Relaxed surfaces of LiNiGe (P63/mmc)

Miller indices refer to the conventional cell with roughly a = 4.1 Å, c = 5.1 Å. A slab's termination, or an adsorbate's site, needn't be the most stable one. Unless it was free, the lattice is the bulk crystal's, which may come from another functional.

A (0001) slab (12 Ge, 12 Li and 12 Ni atoms), relaxed in r2SCAN:
36
Lattice="4.1276 0 0 0 7.1492 0 0 0 29.2655" pbc="T T F"
Li 0 0.027 6.933
Ge 2.064 1.22 8.208
Ge 0 4.748 8.182
Ni 2.064 5.984 8.486
Ni 0 2.364 8.671
Li 2.064 3.59 9.388
Li 0 7.137 9.529
Ni 2.064 1.206 10.64
Ni 0 4.739 10.606
Ge 2.064 5.949 10.828
Ge 0 2.38 10.978
Li 2.064 3.603 12.084
Li 0 7.112 12.081
Ge 2.064 1.185 13.303
Ni 2.064 5.955 13.312
Ni 0 2.383 13.411
Ge 0 4.768 13.384
Li 2.064 3.578 14.643
Li 0 7.145 14.623
Ni 2.064 1.191 15.855
Ge 2.064 5.956 15.881
Ge 0 2.389 15.963
Ni 0 4.769 15.954
Li 2.064 3.612 17.185
Li 0 7.12 17.181
Ge 2.064 1.195 18.287
Ge 0 4.775 18.437
Ni 0 2.368 18.625
Ni 2.064 5.985 18.66
Li 2.064 3.586 19.736
Li 0 7.134 19.878
Ni 2.064 1.21 20.594
Ni 0 4.74 20.78
Ge 0 2.354 21.058
Ge 2.064 5.976 21.083
Li 2.064 3.548 22.332

A (0001) slab (6 Ge, 6 Li and 6 Ni atoms), relaxed in r2SCAN with the first 6 atoms held:
18
Lattice="4.1276 0 0 -2.0638 3.5746 0 0 0 27.9984" pbc="T T F"
Li 0 0 12.098
Ge 2.064 1.192 13.366
Ni 0 2.383 13.366
Li 0 0 14.633
Ni 2.064 1.192 15.9
Ge 0 2.383 15.9
Li 0 0 6.987
Ge 2.064 1.192 8.236
Ni 0 2.383 8.452
Li 0 0 9.546
Ni 2.064 1.192 10.756
Ge 0 2.383 10.852
Li 0 0 17.208
Ge 2.064 1.192 18.331
Ni 0 2.383 18.747
Li 0 0 19.921
Ni 2.064 1.192 20.606
Ge 0 2.383 21.128

A (10-12) slab (10 Ge, 10 Li and 10 Ni atoms), relaxed in r2SCAN:
30
Lattice="4.1276 0 0 0 8.7636 0 0 0 23.0187" pbc="T T F"
Li 2.064 5.689 6.814
Li 0 1.296 6.994
Ge 0 3.872 7.065
Ge 0 7.304 7.353
Ni 2.064 8.302 7.504
Ni 2.064 3.335 8.027
Ni 0 5.391 8.821
Ge 2.064 1.206 9.077
Ni 0 8.683 9.249
Li 2.064 7.101 9.425
Li 0 2.72 9.533
Ge 2.064 4.649 9.899
Ge 0 7.017 10.969
Ni 2.064 2.618 11.162
Li 2.064 0.015 11.509
Li 0 4.397 11.509
Ni 2.064 6.177 11.857
Ge 0 1.778 12.05
Ge 2.064 4.145 13.12
Li 0 6.074 13.486
Li 2.064 1.693 13.594
Ni 0 0.111 13.769
Ge 2.064 7.588 13.942
Ni 0 3.403 14.198
Ni 2.064 5.459 14.991
Ni 2.064 0.492 15.514
Ge 0 1.49 15.665
Ge 0 4.923 15.953
Li 0 7.498 16.025
Li 2.064 3.105 16.204

A (10-13) slab (28 Ge, 28 Li and 28 Ni atoms), relaxed in r2SCAN:
84
Lattice="8.2552 0 0 2.0638 11.8613 0 0 0 24.7524" pbc="T T F"
Li 2.066 11.197 6.959
Li 2.078 3.988 7.119
Li 6.182 3.991 7.119
Ge 2.093 0.921 7.155
Ge 6.166 0.921 7.151
Ni 8.257 1.924 7.292
Ni 4.129 1.956 7.311
Ge 2.064 6.58 7.75
Ge 6.194 6.568 7.789
Li 4.149 8.611 8.153
Li 8.236 8.609 8.152
Ni 4.122 5.879 8.532
Ni 8.265 5.877 8.538
Ge 8.256 3.538 8.922
Ge 4.129 3.552 8.95
Ni 4.102 11.292 9.028
Ni 8.284 11.29 9.023
Ni 2.069 2.282 9.06
Ni 6.189 2.282 9.053
Li 4.128 0.806 9.298
Li 8.258 0.85 9.349
Ge 2.065 10.075 9.336
Ge 6.192 10.122 9.275
Ni 2.062 7.712 9.762
Ni 6.193 7.758 9.774
Li 2.056 4.864 10.074
Li 6.202 4.857 10.087
Ge 4.133 6.824 10.592
Ge 8.25 6.826 10.601
Li 4.141 9.595 10.76
Li 8.243 9.59 10.757
Ge 2.068 0.759 10.976
Ge 6.19 0.76 10.965
Li 4.127 2.46 11.444
Li 8.255 2.474 11.445
Ni 2.062 11.395 11.502
Ni 6.197 11.41 11.522
Ni 4.127 5.024 12.124
Ni 8.255 5.03 12.137
Ge 2.065 9.052 12.141
Ge 6.192 9.056 12.132
Li 2.064 6.481 12.376
Li 6.191 6.481 12.376
Ge 2.063 3.909 12.611
Ge 6.191 3.905 12.621
Ni 4.127 7.931 12.616
Ni 8.256 7.937 12.628
Ni 6.186 1.551 13.231
Ni 2.065 1.566 13.25
Li 4.127 10.487 13.307
Li 8.256 10.501 13.309
Ge 4.129 0.339 13.787
Ge 8.251 0.341 13.776
Li 4.139 3.371 13.995
Li 8.242 3.367 13.993
Ge 4.133 6.136 14.152
Ge 8.25 6.137 14.16
Li 2.071 8.097 14.679
Li 6.181 8.104 14.665
Ni 2.066 5.249 14.99
Ni 6.19 5.203 14.978
Li 2.061 0.25 15.403
Ge 2.062 2.886 15.416
Li 6.191 0.294 15.454
Ge 6.19 2.839 15.477
Ni 4.098 1.672 15.73
Ni 8.281 1.669 15.724
Ni 2.059 10.679 15.693
Ni 6.194 10.68 15.699
Ge 4.126 9.423 15.83
Ge 8.253 9.409 15.803
Ni 4.118 7.084 16.214
Ni 8.261 7.082 16.22
Li 4.147 4.352 16.601
Li 8.234 4.351 16.599
Ge 2.063 6.381 17.003
Ge 6.188 6.393 16.963
Ni 8.253 11.005 17.442
Ni 4.126 11.037 17.46
Ge 4.153 0.179 17.601
Ge 8.226 0.179 17.597
Li 2.05 8.973 17.634
Li 6.201 8.97 17.634
Li 2.062 1.764 17.793

A (11-24) slab (20 Ge, 20 Li and 20 Ni atoms), relaxed in r2SCAN:
60
Lattice="7.1492 0 0 0 9.687 0 0 0 23.7785" pbc="T T F"
Li 3.596 2.811 6.698
Li 3.553 7.655 6.698
Ge 4.769 0.259 6.914
Ge 2.38 5.103 6.914
Ni 2.625 0.449 7.615
Li 0.123 1.313 7.601
Ni 4.525 5.292 7.615
Li 7.026 6.157 7.601
Ge 5.926 3.552 8.012
Ge 1.224 8.395 8.012
Ni 1.083 3.913 8.404
Ni 6.066 8.757 8.404
Ni 4.722 1.625 8.758
Ni 2.427 6.468 8.758
Ge 2.324 2.032 9.192
Ge 4.825 6.876 9.192
Li 3.588 4.131 9.332
Li 3.561 8.974 9.332
Ni 1.144 0.103 9.98
Ni 6.005 4.947 9.98
Li 7.057 2.586 10.229
Li 0.092 7.43 10.229
Ge 5.95 0.3 10.356
Ge 1.199 5.143 10.356
Li 3.601 0.975 11.293
Li 3.549 5.818 11.293
Ni 2.376 3.28 11.371
Ni 4.773 8.124 11.371
Ge 4.792 3.477 11.497
Ge 2.357 8.32 11.497
Ge 1.217 1.394 12.281
Ge 5.932 6.238 12.281
Ni 5.951 1.591 12.408
Ni 1.198 6.434 12.408
Li 0.026 3.897 12.485
Li 7.123 8.74 12.485
Ge 2.375 4.571 13.422
Ge 4.774 9.415 13.422
Li 3.483 2.285 13.55
Li 3.667 7.128 13.55
Ni 4.719 4.768 13.799
Ni 2.431 9.611 13.799
Li 0.013 0.74 14.447
Li 7.136 5.584 14.447
Ge 5.899 2.839 14.586
Ge 1.251 7.682 14.586
Ni 1.148 3.247 15.02
Ni 6.001 8.09 15.02
Ni 4.658 0.958 15.375
Ni 2.492 5.801 15.375
Ge 2.351 1.319 15.766
Ge 4.798 6.163 15.766
Li 3.698 3.558 16.177
Ni 6.199 4.422 16.164
Li 3.451 8.401 16.177
Ni 0.95 9.266 16.164
Ge 1.194 4.612 16.865
Ge 5.955 9.456 16.865
Li 0.021 2.06 17.08
Li 7.128 6.903 17.08
